Relaxed surfaces of CsAu (Fm-3m)

Miller indices refer to the conventional cell with roughly a = 7.1 Å. A slab's termination, or an adsorbate's site, needn't be the most stable one. Unless it was free, the lattice is the bulk crystal's, which may come from another functional.

A (100) slab (4 Au and 4 Cs atoms), relaxed in r2SCAN:
8
Lattice="5.143 0 0 0 5.143 0 0 0 27.29" pbc="T T F"
Cs 0 0 8.203
Au 2.572 2.572 8.214
Au 0 0 11.814
Cs 2.572 2.572 11.824
Cs 0 0 15.466
Au 2.572 2.572 15.476
Au 0 0 19.076
Cs 2.572 2.572 19.087

A (110) slab (12 Au and 12 Cs atoms), relaxed in r2SCAN:
24
Lattice="7.2734 0 0 0 10.2861 0 0 0 31.8091" pbc="T T F"
Cs 0 0 8.275
Au 3.637 0 8.269
Au 0 2.454 10.817
Cs 3.637 2.48 10.777
Au 0 7.832 10.817
Cs 3.637 7.806 10.777
Cs 0 5.143 13.221
Au 3.637 5.143 13.236
Cs 0 0 13.427
Au 3.637 0 13.401
Cs 3.637 2.643 15.905
Au 0 2.668 15.905
Au 0 7.619 15.905
Cs 3.637 7.643 15.905
Cs 0 0 18.382
Au 3.637 0 18.408
Cs 0 5.143 18.588
Au 3.637 5.143 18.573
Au 0 2.454 20.992
Cs 3.637 2.48 21.032
Au 0 7.832 20.992
Cs 3.637 7.806 21.032
Cs 0 0 23.535
Au 3.637 0 23.54

A (210) slab (10 Au and 10 Cs atoms), relaxed in r2SCAN:
20
Lattice="7.2734 0 0 -3.6367 8.1319 0 0 0 31.0173" pbc="T T F"
Cs 0 0.208 8.204
Au 3.637 0.182 8.212
Au 0 3.208 10.003
Cs 3.637 3.22 9.957
Cs 0 6.55 11.319
Au 3.637 6.567 11.318
Cs 0 1.588 13.174
Au 3.637 1.587 13.156
Au 0 4.939 14.6
Cs 3.637 4.92 14.619
Cs 0 8.091 16.398
Au 3.637 8.072 16.417
Cs 0 3.292 17.844
Au 3.637 3.292 17.862
Au 0 6.444 19.699
Cs 3.637 6.461 19.699
Au 0 1.671 21.014
Cs 3.637 1.659 21.06
Cs 0 4.671 22.813
Au 3.637 4.697 22.806

A (311) slab (14 Au and 14 Cs atoms), relaxed in r2SCAN:
28
Lattice="8.908 0 0 2.9693 9.8482 0 0 0 31.731" pbc="T T F"
Au 9.254 5.394 8.36
Cs 1.635 2.375 9.327
Cs 3.227 6.944 9.324
Au 4.54 3.932 10.543
Au 5.826 9.075 10.475
Cs 7.472 5.868 11.332
Cs 5.881 0.841 11.558
Au 8.875 2.651 12.521
Au 10.457 7.627 12.515
Cs 2.951 4.474 13.678
Cs 4.437 9.412 13.748
Au 5.978 6.254 14.697
Au 4.459 1.343 14.79
Cs 7.423 3.134 15.865
Cs 8.908 8.058 15.865
Au 10.388 4.924 16.941
Au 8.868 0.013 17.034
Cs 4.471 6.703 17.983
Cs 2.988 1.793 18.053
Au 5.971 3.616 19.21
Au 7.359 8.488 19.216
Cs 8.966 5.426 20.173
Cs 7.375 0.399 20.399
Au 1.399 2.335 21.188
Au 3.082 7.04 21.256
Cs 4.303 3.892 22.404
Cs 5.681 9.171 22.407
Au 5.592 0.873 23.371
